Relaxed point defects in GeSi4C5 (P21)

Each is one defect in a periodic cell, named by the atoms that it adds and removes. Nearby atoms may have rearranged, and its site needn't be the most stable one. Unless it was free, the lattice is the bulk crystal's, which may come from another functional.

One interstitial C atom (C41Ge8Si32, charge -4), loosely relaxed in r2SCAN+rVV10:
81
Lattice="-2.6848 5.096 7.7498 2.6848 5.096 -7.7498 -10.737 0 0.0003" pbc="T T T"
Si 0.849 5.13 -7.684
C -3.958 4.298 -6.297
C 1.761 4.435 -6.183
Ge -7.134 5.089 -6.183
Ge -1.181 5.363 -6.152
C -3.02 5.411 -5.89
Si 0.863 5.116 -4.67
Si -4.398 5.132 -4.649
C -4.584 7.036 -4.567
C 0.9 7.03 -4.602
C -6.231 4.456 -4.537
C -0.746 4.313 -4.363
C -1.834 7.002 -3.181
Si -3.594 2.537 -3.114
Si -8.948 2.581 -3.116
C -3.578 4.425 -3.095
C -8.914 4.474 -3.094
Si -7.165 5.103 -3.076
Si -1.805 5.094 -3.122
C -7.208 6.995 -3.143
Si -8.945 7.657 -3.092
Si -3.607 7.65 -3.12
C -9.781 1.909 -1.571
Ge -0.899 2.597 -1.568
Si -9.829 5.107 -1.584
Si -4.454 5.109 -1.587
C -9.792 6.998 -1.553
C -4.409 6.981 -1.551
C -4.398 1.894 -1.54
Ge -6.267 2.548 -1.528
C -6.251 4.54 -1.529
C -0.891 4.587 -1.518
Ge -6.263 7.649 -1.538
Ge -0.924 7.682 -1.547
C -3.511 9.47 -0.186
C -8.947 4.434 -0.07
C -3.53 4.513 -0.111
C -9.003 9.526 -0.123
C -7.24 1.85 0.026
C -1.799 1.917 0.048
Si -8.952 2.551 -0.006
Si -3.534 2.643 -0.02
Si -7.171 5.064 0.027
Si -1.798 5.137 0.012
Si -8.958 7.651 -0.011
Si -3.588 7.657 0.005
C -7.218 6.951 0.052
C -1.817 7.006 0.088
C -9.866 2 1.549
C -4.34 2.356 1.536
C -6.374 4.395 1.548
Ge -9.861 5.105 1.545
Ge -4.51 5.052 1.549
C -9.85 7.098 1.549
Si -6.196 2.167 1.6
Si -0.937 2.549 1.577
C -0.996 4.444 1.567
C -4.497 7.092 1.558
Si -6.321 7.621 1.565
Si -0.911 7.665 1.581
Si -8.976 2.572 3.115
Si -3.55 2.643 3.112
Si -7.17 5.057 3.082
Si -1.793 5.115 3.127
C -7.182 6.964 3.122
C -1.78 6.995 3.108
Si -3.575 7.64 3.129
Si -8.933 7.671 3.106
C -8.954 4.453 3.156
C -3.541 4.516 3.221
C -11.622 4.468 4.648
C -6.276 4.451 4.621
Si -9.853 5.116 4.645
C -9.877 6.998 4.583
C -4.533 6.98 4.602
Si -4.511 5.115 4.679
C -8.946 4.545 6.178
C -3.595 4.574 6.212
Si -12.557 5.117 6.157
Si -7.137 5.094 6.186
Si -9.932 5.059 7.693

One interstitial C atom (C41Ge8Si32, charge +1, atomic moments summing to 0.6 μB), loosely relaxed in r2SCAN+rVV10:
81
Lattice="-2.6848 5.096 7.7498 2.6848 5.096 -7.7498 -10.737 0 0.0003" pbc="T T T"
Si -4.499 5.111 -7.726
C -3.658 4.45 -6.183
C 1.693 4.421 -6.206
Ge -1.796 5.109 -6.203
Ge -7.148 4.847 -6.117
Si 0.889 5.094 -4.653
C 0.887 7.003 -4.674
C -0.865 4.446 -4.587
Si -4.445 5.072 -4.606
C -4.372 6.981 -4.573
C -6.183 4.354 -4.507
Si -8.945 2.546 -3.174
Si -3.576 2.54 -3.113
C -3.546 4.44 -3.091
C -8.929 4.457 -3.132
Si -7.146 5.084 -3.071
Si -1.778 5.099 -3.093
C -7.162 6.978 -3.097
C -1.777 6.986 -3.144
Si -3.509 7.643 -3.067
Si -8.922 7.651 -3.141
C -9.776 1.895 -1.633
C -4.44 1.889 -1.579
Ge -6.273 2.556 -1.559
Ge -0.909 2.561 -1.576
Si -9.815 5.135 -1.605
Si -4.443 5.103 -1.572
C -9.747 7.007 -1.581
C -6.24 4.545 -1.527
C -0.868 4.549 -1.541
C -4.383 6.99 -1.543
Ge -6.238 7.667 -1.491
Ge -0.863 7.668 -1.549
Si -8.89 2.69 -0.218
C -3.559 4.441 -0.07
C -8.881 4.527 -0.116
C -8.926 9.522 -0.056
C -3.56 9.531 -0.065
C -1.935 1.879 -0.021
Si -3.645 2.558 -0.045
Si -7.132 5.132 0.011
Si -1.812 5.122 -0.023
C -1.815 6.993 0.044
Si -8.923 7.626 -0.016
Si -3.569 7.653 0.001
C -7.226 1.909 0.081
C -7.168 7 0.094
C -10.182 2.34 1.032
C -4.499 2.004 1.534
Si -1.186 2.622 1.468
C -1.014 4.481 1.548
Ge -9.842 5.069 1.54
C -9.85 7.075 1.546
C -4.483 7.098 1.541
Si -6.292 2.559 1.586
C -6.338 4.441 1.562
Ge -4.477 5.11 1.55
Si -0.933 7.618 1.556
Si -6.278 7.655 1.588
C -9.589 1.639 1.981
Si -3.591 2.555 3.1
Si -7.139 5.086 3.124
Si -1.812 5.106 3.126
C -7.151 6.976 3.114
C -1.815 6.997 3.088
Si -8.919 7.587 3.124
Si -3.584 7.655 3.089
C -8.899 4.411 3.176
C -3.558 4.44 3.168
Si -8.761 2.545 3.314
C -11.621 4.448 4.635
C -9.887 6.964 4.584
C -4.508 6.99 4.57
C -6.244 4.447 4.657
Si -9.851 5.087 4.663
Si -4.477 5.109 4.655
C -8.946 4.555 6.224
C -3.563 4.561 6.206
Si -12.503 5.1 6.179
Si -7.144 5.1 6.183
Si -4.5 5.098 7.737

One interstitial C atom (C41Ge8Si32, charge +3, atomic moments summing to 0.6 μB), relaxed in r2SCAN+rVV10:
81
Lattice="-2.6848 5.096 7.7498 2.6848 5.096 -7.7498 -10.737 0 0.0003" pbc="T T T"
Si 0.883 5.104 -7.73
C -3.663 4.428 -6.204
C 1.717 4.448 -6.197
Ge -1.793 5.004 -6.205
Ge -7.158 5.103 -6.208
C -2.703 6.902 -4.692
C -6.241 4.445 -4.592
C -0.856 4.429 -4.585
Si -4.476 5.005 -4.633
Si 0.903 5.079 -4.635
C -4.271 6.95 -4.642
C 0.944 6.991 -4.642
C -1.923 6.932 -3.362
C -7.136 6.99 -3.173
Si -3.579 2.535 -3.1
Si -8.946 2.556 -3.123
C -3.576 4.434 -3.094
C -8.932 4.457 -3.112
Si -1.798 5.023 -3.1
Si -7.157 5.099 -3.104
Si -8.903 7.659 -3.119
Si -3.641 7.741 -2.967
C -9.784 1.901 -1.565
Ge -6.269 2.572 -1.581
Si -9.82 5.098 -1.585
Si -4.463 5.089 -1.566
C -9.769 6.992 -1.587
C -4.409 1.9 -1.516
Ge -0.902 2.561 -1.548
C -6.256 4.554 -1.547
C -0.887 4.557 -1.542
C -4.415 6.978 -1.513
Ge -6.27 7.671 -1.532
Ge -0.847 7.708 -1.485
C -8.925 4.449 -0.078
C -8.925 9.544 -0.074
C -3.545 9.531 -0.076
C -7.211 1.888 0.018
Si -8.957 2.57 -0.034
Si -3.552 2.588 -0.023
C -3.559 4.442 -0.048
Si -7.187 5.131 -0.025
Si -1.79 5.098 0.007
C -1.823 6.984 0.043
Si -3.574 7.648 0.018
Si -8.949 7.666 -0.003
Si -7.175 10.19 -0.002
C -1.833 1.892 0.1
C -7.203 7 0.059
Si -6.385 2.667 1.42
C -9.814 1.999 1.538
C -6.352 4.485 1.542
Ge -9.843 5.121 1.531
C -9.856 7.102 1.534
Si -0.884 2.568 1.571
C -0.962 4.449 1.555
Ge -4.477 5.123 1.551
C -4.492 7.097 1.553
Si -6.301 7.636 1.571
Si -0.91 7.66 1.571
C -4.593 1.945 1.729
Si -8.977 2.604 3.088
Si -3.403 2.644 3.115
Si -7.172 5.116 3.117
Si -1.764 5.121 3.112
C -7.175 7.001 3.121
C -1.798 7.007 3.097
Si -8.954 7.65 3.09
Si -3.569 7.637 3.105
C -8.911 4.453 3.16
C -3.536 4.471 3.169
C -11.611 4.457 4.636
C -9.877 6.992 4.575
C -4.51 6.991 4.592
C -6.26 4.482 4.653
Si -9.843 5.113 4.657
Si -4.474 5.119 4.661
C -8.936 4.556 6.209
C -3.57 4.564 6.205
Si -12.491 5.113 6.17
Si -7.15 5.118 6.202

One interstitial C atom (C41Ge8Si32, charge -1, atomic moments summing to 0.5 μB), loosely relaxed in r2SCAN+rVV10:
81
Lattice="-2.6848 5.096 7.7498 2.6848 5.096 -7.7498 -10.737 0 0.0003" pbc="T T T"
C -3.649 4.387 -6.231
C 1.703 4.457 -6.183
Ge -7.168 5.114 -6.207
Ge -1.815 5.112 -6.165
C -4.672 6.793 -5.068
Si -4.505 5.01 -4.7
C -6.26 4.39 -4.605
C -0.872 4.47 -4.556
Si 0.882 5.116 -4.63
C 0.861 7.02 -4.641
C -7.172 6.988 -3.202
Si -3.589 2.53 -3.131
Si -8.946 2.557 -3.128
C -8.942 4.462 -3.115
C -3.584 4.475 -3.12
Si -7.157 5.103 -3.126
Si -1.808 5.125 -3.074
C -1.771 7.01 -3.092
Si -8.935 7.651 -3.125
Si -3.408 7.815 -2.758
C -9.777 1.91 -1.575
Ge -6.276 2.582 -1.625
C -6.261 4.572 -1.569
Si -9.815 5.11 -1.575
Si -4.455 5.116 -1.566
C -9.726 6.995 -1.555
Ge -6.232 7.661 -1.572
C -4.423 1.949 -1.54
Ge -0.895 2.591 -1.527
C -0.889 4.577 -1.523
Ge -0.829 7.678 -1.5
C -4.383 6.99 -1.421
C -7.197 1.882 -0.073
C -8.928 4.441 -0.079
C -3.562 4.456 -0.057
C -8.907 9.543 -0.068
Si -1.809 0.025 0.025
Si -8.953 2.556 -0.031
Si -3.596 2.581 0.004
Si -7.176 5.114 -0.011
Si -1.819 5.126 0.015
Si -8.914 7.66 -0.01
C -3.562 9.554 -0.007
C -1.861 1.907 0.058
C -7.176 6.988 0.05
C -1.816 7.013 0.089
Si -3.579 7.666 0.09
Si -6.314 2.531 1.412
C -9.941 2.007 1.479
C -6.342 4.412 1.495
Ge -9.881 5.134 1.514
C -9.861 7.11 1.508
C -4.512 2.006 1.557
Si -0.971 2.57 1.551
C -1.009 4.458 1.551
Ge -4.499 5.105 1.569
C -4.484 7.089 1.607
Si -6.295 7.595 1.591
Si -0.914 7.668 1.582
Si -9.013 2.581 3.019
Si -3.612 2.58 3.127
C -9.03 4.462 3.108
Si -1.806 5.106 3.118
C -7.168 6.927 3.116
C -1.805 7.013 3.109
Si -8.929 7.596 3.07
Si -3.575 7.677 3.13
C -3.568 4.465 3.197
Si -7.155 4.74 3.193
C -7.083 2.772 3.585
C -9.889 6.985 4.542
C -11.634 4.459 4.646
Si -9.857 5.108 4.626
C -4.481 7.048 4.612
Si -4.427 5.183 4.714
C -6.131 4.604 4.848
C -8.919 4.553 6.175
Si -12.488 5.119 6.191
Si -7.129 5.174 6.247
C -3.532 4.575 6.251
Si -9.84 5.093 7.722

One interstitial C atom (C41Ge8Si32, charge -3, atomic moments summing to 0.4 μB), loosely relaxed in r2SCAN+rVV10:
81
Lattice="-2.6848 5.096 7.7498 2.6848 5.096 -7.7498 -10.737 0 0.0003" pbc="T T T"
C -4.031 4.277 -6.303
C 1.74 4.452 -6.184
Ge -7.136 5.095 -6.186
Ge -1.296 5.311 -6.159
C -3.101 5.389 -5.895
Si -4.426 5.133 -4.637
Si 0.923 5.107 -4.618
C -4.589 7.043 -4.555
C 0.912 7.021 -4.609
C -6.251 4.456 -4.532
C -0.745 4.382 -4.45
C -1.831 7.006 -3.185
Si -3.591 2.541 -3.115
Si -8.936 2.567 -3.111
C -3.575 4.429 -3.094
C -8.909 4.463 -3.072
Si -7.158 5.107 -3.064
Si -1.804 5.107 -3.129
C -7.205 6.997 -3.137
Si -8.941 7.655 -3.094
Si -3.605 7.655 -3.117
C -9.777 1.907 -1.571
Ge -0.889 2.591 -1.566
Si -9.828 5.108 -1.57
Si -4.448 5.11 -1.579
C -9.79 6.995 -1.556
Ge -0.916 7.675 -1.555
C -4.391 1.898 -1.534
Ge -6.262 2.549 -1.524
C -6.244 4.54 -1.521
C -0.892 4.581 -1.536
C -4.4 6.993 -1.541
Ge -6.262 7.648 -1.531
C -8.941 4.433 -0.063
C -3.534 4.503 -0.091
C -9.021 9.524 -0.132
C -3.5 9.508 -0.136
Si -1.793 0.03 0.019
C -7.24 1.85 0.025
C -1.787 1.914 0.047
Si -8.949 2.552 -0.003
Si -3.521 2.634 -0.018
Si -7.165 5.058 0.033
Si -1.797 5.135 0.005
Si -8.959 7.65 -0.013
Si -3.582 7.665 0.01
C -7.221 6.941 0.052
C -1.816 7.011 0.082
C -9.862 2.002 1.549
C -4.302 2.24 1.544
Ge -9.857 5.113 1.548
C -9.852 7.106 1.549
Si -6.209 2.155 1.606
Si -0.923 2.556 1.575
C -6.352 4.386 1.557
C -0.989 4.451 1.558
Ge -4.512 5.087 1.551
C -4.503 7.119 1.557
Si -6.346 7.619 1.565
Si -0.91 7.67 1.579
Si -8.978 2.577 3.119
Si -3.535 2.634 3.116
Si -7.165 5.053 3.092
Si -1.791 5.118 3.118
C -7.182 6.958 3.128
C -1.785 7.007 3.109
Si -8.934 7.671 3.109
Si -3.572 7.658 3.113
C -8.951 4.455 3.157
C -3.542 4.508 3.2
C -11.622 4.465 4.637
C -6.269 4.457 4.638
Si -9.847 5.115 4.646
C -9.87 6.996 4.586
C -4.519 7 4.591
Si -4.506 5.123 4.661
Si -12.55 5.116 6.146
C -8.943 4.544 6.186
C -3.589 4.569 6.187
Si -7.138 5.103 6.195
Si -9.954 5.057 7.686

One interstitial Si atom (C40Ge8Si33, charge +4), loosely relaxed in r2SCAN+rVV10:
81
Lattice="-2.6848 5.096 7.7498 2.6848 5.096 -7.7498 -10.737 0 0.0003" pbc="T T T"
C -3.639 4.445 -6.213
C 1.721 4.469 -6.201
Ge -7.147 5.068 -6.221
Ge -1.756 5.066 -6.21
Si -4.46 5.058 -4.65
C -4.476 7.002 -4.658
C -0.852 4.428 -4.591
C -6.227 4.451 -4.597
Si 0.894 5.094 -4.641
C 0.909 6.994 -4.648
Si -8.942 2.533 -3.166
C -1.807 6.983 -3.181
Si -3.556 2.562 -3.114
C -8.933 4.429 -3.104
C -3.552 4.46 -3.124
Si -7.169 5.067 -3.104
Si -1.777 5.101 -3.115
C -7.214 6.954 -3.104
Si -8.959 7.628 -3.117
Si -3.547 7.65 -3.11
C -9.797 1.852 -1.645
C -4.383 1.895 -1.563
Ge -6.23 2.555 -1.575
Ge -0.91 2.554 -1.575
C -6.228 4.537 -1.58
Si -9.841 5.094 -1.607
Si -4.431 5.108 -1.601
C -9.763 6.969 -1.553
C -4.39 6.991 -1.576
Ge -0.896 7.643 -1.556
C -0.88 4.537 -1.542
Ge -6.228 7.673 -1.544
Si -8.983 2.395 -0.152
C -3.57 4.431 -0.083
Si -7.094 5.195 -0.112
C -8.911 9.543 -0.092
C -3.537 9.526 -0.077
Si -1.788 0.009 -0.012
Si -3.54 2.549 -0.026
C -8.88 4.407 -0.018
Si -1.823 5.112 -0.022
Si -3.562 7.647 -0.024
Si -8.935 7.663 -0.033
Si -7.159 10.169 -0.009
C -7.182 1.901 0.06
C -1.791 1.892 0.052
C -7.177 7.016 0.056
C -1.817 6.988 0.053
C -9.802 2.035 1.525
C -4.413 1.966 1.532
Si -8.13 3.709 1.539
C -6.413 4.413 1.547
C -1.018 4.442 1.541
Ge -4.424 5.11 1.536
Ge -10.026 5.25 1.53
C -4.493 7.081 1.527
C -9.858 7.154 1.527
Si -6.159 2.414 1.563
Si -0.926 2.562 1.561
Si -6.271 7.658 1.565
Si -0.945 7.682 1.551
Si -3.548 2.544 3.102
C -8.882 4.414 3.091
Si -1.819 5.099 3.108
C -7.162 7.03 3.105
C -1.798 6.995 3.08
Si -3.573 7.642 3.092
Si -8.937 7.663 3.093
Si -8.983 2.381 3.208
C -3.57 4.43 3.155
Si -7.091 5.191 3.213
C -11.615 4.431 4.608
C -9.861 6.973 4.561
C -4.503 6.982 4.57
C -6.236 4.451 4.653
Si -9.863 5.096 4.653
Si -4.462 5.102 4.659
Si -12.512 5.062 6.143
C -3.561 4.53 6.197
C -8.923 4.56 6.177
Si -7.115 5.109 6.188

One interstitial Si atom (C40Ge8Si33, charge +3, atomic moments summing to 0.6 μB), loosely relaxed in r2SCAN+rVV10:
81
Lattice="-2.6848 5.096 7.7498 2.6848 5.096 -7.7498 -10.737 0 0.0003" pbc="T T T"
C -3.64 4.442 -6.212
C 1.705 4.449 -6.201
Ge -7.17 5.064 -6.223
Ge -1.764 5.078 -6.206
C -6.226 4.444 -4.604
C -0.856 4.428 -4.588
Si -4.455 5.059 -4.641
Si 0.889 5.09 -4.64
C -4.459 6.967 -4.629
C 0.891 6.989 -4.646
C -1.804 6.98 -3.172
Si -8.943 2.533 -3.148
Si -3.549 2.56 -3.105
C -8.931 4.432 -3.106
C -3.545 4.447 -3.116
Si -7.164 5.077 -3.12
Si -1.775 5.097 -3.108
C -7.198 6.961 -3.143
Si -8.947 7.626 -3.129
Si -3.55 7.628 -3.11
C -9.779 1.863 -1.613
C -4.385 1.888 -1.568
Ge -6.235 2.541 -1.577
Ge -0.896 2.547 -1.563
C -6.224 4.531 -1.593
Si -9.833 5.103 -1.606
Si -4.427 5.101 -1.599
C -9.759 6.977 -1.563
C -4.388 6.984 -1.567
Ge -0.891 7.644 -1.555
Ge -6.228 7.667 -1.575
C -0.874 4.535 -1.539
Si -8.963 2.4 -0.082
C -3.571 4.427 -0.081
Si -7.074 5.215 -0.136
C -8.91 9.538 -0.09
C -3.542 9.525 -0.074
C -7.163 1.865 0.028
C -1.812 1.885 0.046
Si -3.558 2.543 -0.022
C -8.885 4.432 -0.039
Si -1.825 5.102 -0.023
C -7.17 7.027 0.046
Si -3.562 7.647 -0.02
Si -8.935 7.665 -0.038
Si -7.151 10.165 -0.021
C -1.817 6.979 0.054
C -9.873 1.972 1.524
C -4.442 1.974 1.533
Si -8.101 3.865 1.535
C -6.364 4.447 1.543
C -1.03 4.423 1.543
Ge -4.425 5.121 1.539
Ge -10.052 5.255 1.531
C -4.482 7.089 1.532
C -9.863 7.155 1.524
Si -6.217 2.42 1.562
Si -0.938 2.529 1.559
Si -6.264 7.662 1.561
Si -0.953 7.676 1.555
Si -8.962 2.4 3.132
Si -3.563 2.538 3.098
C -8.89 4.437 3.11
Si -1.822 5.091 3.115
C -7.156 7.036 3.107
C -1.798 6.989 3.089
Si -3.57 7.643 3.095
Si -8.94 7.663 3.092
C -3.57 4.426 3.159
Si -7.073 5.204 3.233
C -11.614 4.431 4.611
C -9.864 6.978 4.558
C -4.497 6.979 4.575
C -6.229 4.44 4.661
Si -9.863 5.106 4.652
Si -4.457 5.099 4.662
Si -12.505 5.073 6.15
C -8.923 4.545 6.167
C -3.556 4.532 6.202
Si -7.12 5.102 6.19
Si -4.479 5.1 7.741

One interstitial Ge atom (C40Ge9Si32, charge +4), loosely relaxed in r2SCAN+rVV10:
81
Lattice="-2.6848 5.096 7.7498 2.6848 5.096 -7.7498 -10.737 0 0.0003" pbc="T T T"
Ge -1.708 4.466 -6.298
C -3.689 4.422 -6.178
C 1.708 4.44 -6.194
Ge -7.174 5.111 -6.222
Ge -2.6 6.175 -4.889
C -4.416 7.001 -4.651
C -6.314 4.411 -4.585
Si -4.61 4.95 -4.592
Si 0.924 5.107 -4.632
C 0.918 7.008 -4.639
C -0.836 4.406 -4.533
C -7.152 6.985 -3.169
C -1.827 6.974 -3.223
Si -3.565 2.514 -3.105
Si -8.927 2.552 -3.108
C -3.563 4.438 -3.102
C -8.942 4.455 -3.102
Si -7.182 5.104 -3.082
Si -8.906 7.653 -3.112
Si -1.743 4.983 -2.968
Si -3.608 7.724 -3.038
C -9.754 1.886 -1.562
Ge -6.255 2.568 -1.575
Si -9.792 5.097 -1.559
Si -4.463 5.097 -1.559
C -9.742 6.983 -1.568
C -4.406 6.972 -1.564
C -4.394 1.901 -1.547
Ge -0.864 2.523 -1.522
C -0.843 4.511 -1.479
C -6.25 4.552 -1.548
Ge -6.259 7.672 -1.55
Ge -0.825 7.655 -1.509
C -3.481 9.479 -0.172
C -8.905 4.443 -0.064
C -3.538 4.443 -0.066
Si -3.514 7.57 -0.068
C -8.908 9.545 -0.06
Si -7.17 0.032 -0.011
Si -1.759 0.006 0.005
C -7.181 1.913 0.044
Si -3.539 2.548 -0.03
Si -8.941 2.565 -0.024
Si -7.179 5.141 -0.025
Si -1.772 5.081 0.039
C -7.186 7.013 0.048
Si -8.936 7.665 -0.003
C -1.807 1.878 0.082
C -1.782 6.958 0.052
Si -6.354 2.744 1.439
C -9.831 1.996 1.533
C -6.35 4.554 1.544
Ge -9.832 5.104 1.542
Ge -4.455 5.116 1.544
C -9.845 7.089 1.532
C -4.464 7.155 1.538
C -4.487 2.2 1.562
Si -0.888 2.559 1.571
C -0.953 4.439 1.575
Si -6.326 7.579 1.58
Si -0.897 7.65 1.572
Si -8.973 2.56 3.083
Si -3.428 2.711 3.108
Si -7.174 5.116 3.123
Si -1.738 5.121 3.13
C -7.177 7.006 3.128
C -1.767 7.009 3.109
Si -8.973 7.619 3.095
C -8.9 4.431 3.168
C -3.515 4.532 3.184
Si -3.533 7.576 3.151
C -11.598 4.448 4.647
C -6.243 4.481 4.637
C -9.867 6.977 4.587
C -4.496 6.986 4.61
Si -9.835 5.099 4.66
Si -4.462 5.115 4.676
C -3.548 4.531 6.201
C -8.921 4.558 6.219
Si -12.474 5.101 6.171
Si -7.144 5.124 6.16

One interstitial Ge atom (C40Ge9Si32, charge +2), loosely relaxed in r2SCAN+rVV10:
81
Lattice="-2.6848 5.096 7.7498 2.6848 5.096 -7.7498 -10.737 0 0.0003" pbc="T T T"
C -3.657 4.446 -6.195
C 1.717 4.433 -6.184
Ge -7.168 5.105 -6.206
Ge -1.778 5.07 -6.179
C -6.241 4.428 -4.586
C -0.846 4.437 -4.567
Si -4.49 5.071 -4.64
Si 0.9 5.091 -4.636
C -4.508 6.964 -4.592
C 0.897 6.991 -4.636
C -7.196 6.991 -3.17
C -1.814 6.984 -3.151
Si -8.968 2.539 -3.132
Si -3.559 2.536 -3.124
C -8.938 4.441 -3.106
C -3.546 4.441 -3.142
Si -7.189 5.115 -3.138
Si -1.774 5.103 -3.101
Si -8.952 7.635 -3.114
Si -3.555 7.654 -3.119
Ge -6.329 2.355 -1.672
Si -4.371 5.21 -1.691
C -9.76 1.892 -1.567
C -4.372 1.85 -1.589
Ge -0.877 2.555 -1.554
C -6.267 4.591 -1.569
Si -9.838 5.1 -1.584
C -9.769 6.981 -1.563
C -4.386 7.038 -1.557
Ge -6.267 7.66 -1.564
C -0.894 4.543 -1.54
Ge -0.885 7.655 -1.546
C -8.969 4.431 -0.068
C -3.513 4.471 -0.076
C -8.938 9.53 -0.068
C -3.54 9.542 -0.061
Si -3.48 2.434 0.009
Si -8.96 2.543 -0.007
Ge -5.384 3.712 -0.014
Si -1.75 5.133 0.014
Si -7.323 5.216 0.006
Si -8.974 7.665 -0.018
Si -3.55 7.668 0
Si -7.189 10.161 0.002
Si -1.772 10.175 0.014
C -7.231 1.846 0.068
C -1.755 1.86 0.069
C -7.205 7.039 0.065
C -1.809 6.999 0.071
C -9.85 1.996 1.549
C -9.86 7.09 1.524
C -4.448 1.948 1.602
Si -6.321 2.429 1.647
Si -0.906 2.547 1.586
C -0.982 4.434 1.566
C -6.373 4.471 1.581
Ge -9.867 5.106 1.56
C -4.484 7.152 1.555
Si -0.918 7.648 1.579
Si -6.299 7.664 1.58
Ge -4.396 5.232 1.696
Si -8.952 2.543 3.096
Si -3.553 2.533 3.127
Si -1.778 5.09 3.133
C -7.178 7.008 3.111
C -1.812 6.988 3.102
Si -8.956 7.645 3.062
Si -3.56 7.667 3.121
C -8.917 4.424 3.155
C -3.528 4.426 3.213
Si -7.187 5.121 3.157
C -9.924 6.937 4.487
C -11.623 4.434 4.648
C -6.244 4.446 4.629
Si -9.865 5.058 4.626
C -4.495 6.984 4.586
Si -4.471 5.101 4.683
C -3.562 4.541 6.217
C -8.938 4.551 6.197
Si -12.504 5.099 6.177
Si -7.122 5.066 6.172

One interstitial Ge atom (C40Ge9Si32, charge +3, atomic moments summing to 0.7 μB), loosely relaxed in r2SCAN+rVV10:
81
Lattice="-2.6848 5.096 7.7498 2.6848 5.096 -7.7498 -10.737 0 0.0003" pbc="T T T"
C -3.657 4.45 -6.195
C 1.718 4.429 -6.184
Ge -7.169 5.103 -6.203
Ge -1.784 5.072 -6.192
C -6.239 4.424 -4.582
C -0.852 4.45 -4.577
Si -4.491 5.065 -4.637
Si 0.9 5.095 -4.639
C -4.515 6.962 -4.579
C 0.893 6.993 -4.643
C -7.194 6.977 -3.161
C -1.817 6.989 -3.162
Si -8.968 2.542 -3.131
Si -3.556 2.54 -3.127
C -8.94 4.441 -3.105
C -3.547 4.442 -3.14
Si -7.189 5.098 -3.133
Si -1.775 5.109 -3.105
Si -8.954 7.631 -3.113
Si -3.555 7.659 -3.112
Ge -6.325 2.331 -1.671
Si -4.37 5.219 -1.696
C -9.754 1.891 -1.566
C -4.374 1.861 -1.576
Ge -0.868 2.556 -1.558
Si -9.842 5.104 -1.586
C -9.772 6.984 -1.562
C -4.387 7.043 -1.554
Ge -6.268 7.66 -1.563
C -0.9 4.542 -1.541
C -6.247 4.59 -1.538
Ge -0.887 7.65 -1.548
C -8.967 4.436 -0.071
C -3.552 4.453 -0.075
C -8.935 9.538 -0.066
C -3.539 9.543 -0.064
Si -3.451 2.412 -0.003
Si -8.963 2.55 -0.007
Ge -5.383 3.725 -0.002
Si -1.755 5.12 0.013
Si -7.329 5.227 0.004
Si -8.975 7.669 -0.016
Si -3.552 7.668 0
Si -7.186 10.159 0.003
Si -1.767 10.169 0.014
C -7.215 1.862 0.071
C -1.74 1.857 0.069
C -7.205 7.044 0.067
C -1.819 6.987 0.071
C -9.845 1.993 1.55
C -9.86 7.087 1.527
C -4.471 1.979 1.567
Si -0.898 2.549 1.589
C -0.988 4.434 1.563
C -6.356 4.454 1.551
Ge -9.869 5.105 1.556
C -4.485 7.158 1.555
Si -0.918 7.645 1.58
Si -6.299 7.667 1.579
Si -6.345 2.407 1.669
Ge -4.389 5.248 1.708
Si -8.961 2.54 3.101
Si -3.555 2.543 3.12
Si -1.776 5.093 3.135
C -7.172 6.996 3.106
C -1.81 6.991 3.105
Si -8.952 7.643 3.059
Si -3.56 7.675 3.122
C -8.913 4.422 3.15
C -3.529 4.431 3.211
Si -7.184 5.108 3.152
C -9.918 6.937 4.493
C -11.623 4.431 4.647
C -6.243 4.452 4.627
Si -9.863 5.05 4.626
C -4.494 6.988 4.589
Si -4.467 5.105 4.686
C -3.562 4.536 6.216
C -8.938 4.554 6.198
Si -12.504 5.099 6.177
Si -7.124 5.062 6.174

One interstitial Ge atom (C40Ge9Si32, charge +1, atomic moments summing to 0.6 μB), loosely relaxed in r2SCAN+rVV10:
81
Lattice="-2.6848 5.096 7.7498 2.6848 5.096 -7.7498 -10.737 0 0.0003" pbc="T T T"
C 1.715 4.421 -6.175
C -3.67 4.459 -6.23
Ge -7.173 5.105 -6.204
Ge -1.784 5.078 -6.191
Si -4.493 5.089 -4.689
C -6.238 4.437 -4.589
C -0.832 4.45 -4.574
Si 0.911 5.094 -4.628
C -4.503 6.977 -4.623
C 0.895 6.997 -4.634
C -3.535 4.436 -3.244
C -7.196 6.992 -3.169
C -1.82 6.981 -3.162
Si -8.94 2.536 -3.116
Si -3.572 2.535 -3.137
C -8.911 4.441 -3.109
Si -7.165 5.122 -3.125
Si -1.765 5.1 -3.116
Si -8.949 7.644 -3.112
Si -3.566 7.646 -3.132
Si -4.345 5.154 -1.775
C -4.391 1.815 -1.616
C -9.759 1.884 -1.566
Ge -6.268 2.496 -1.556
Ge -0.866 2.556 -1.553
C -0.838 4.544 -1.575
Si -9.809 5.1 -1.597
C -9.766 6.983 -1.559
C -4.386 6.996 -1.567
Ge -6.268 7.64 -1.557
C -6.235 4.567 -1.545
Ge -0.892 7.638 -1.547
C -3.296 4.274 -0.47
Si -3.448 2.39 -0.104
C -8.974 4.428 -0.07
C -8.942 9.528 -0.066
C -3.55 9.519 -0.063
Si -8.959 2.54 -0.008
Si -1.736 5.102 -0.024
Si -7.305 5.17 0.018
Si -3.567 7.63 0.002
Si -8.97 7.658 -0.006
Si -1.775 10.148 0.025
Si -7.194 10.179 -0.017
C -1.733 1.82 0.064
C -7.23 1.857 0.06
C -7.207 7.013 0.069
C -1.821 6.973 0.075
Ge -5.107 3.95 0.195
C -9.865 7.087 1.542
C -9.855 1.999 1.55
C -4.438 1.972 1.562
Si -6.333 2.481 1.584
Si -0.914 2.542 1.581
C -1.001 4.429 1.559
C -6.54 4.451 1.649
Ge -9.876 5.101 1.564
C -4.51 7.195 1.587
Si -0.924 7.637 1.582
Si -6.326 7.685 1.58
Ge -4.598 5.31 1.901
Si -3.563 2.535 3.109
Si -8.956 2.554 3.1
Si -1.8 5.093 3.127
C -7.195 7.011 3.111
C -1.811 6.991 3.112
Si -8.967 7.649 3.099
Si -3.559 7.688 3.136
C -8.975 4.434 3.19
Si -7.25 5.127 3.198
C -3.548 4.426 3.254
C -6.264 4.438 4.645
C -9.887 6.969 4.568
C -4.5 6.984 4.595
C -11.645 4.444 4.652
Si -9.885 5.089 4.662
Si -4.487 5.095 4.72
C -8.954 4.527 6.201
C -3.57 4.521 6.237
Si -12.518 5.095 6.183
Si -7.151 5.052 6.173
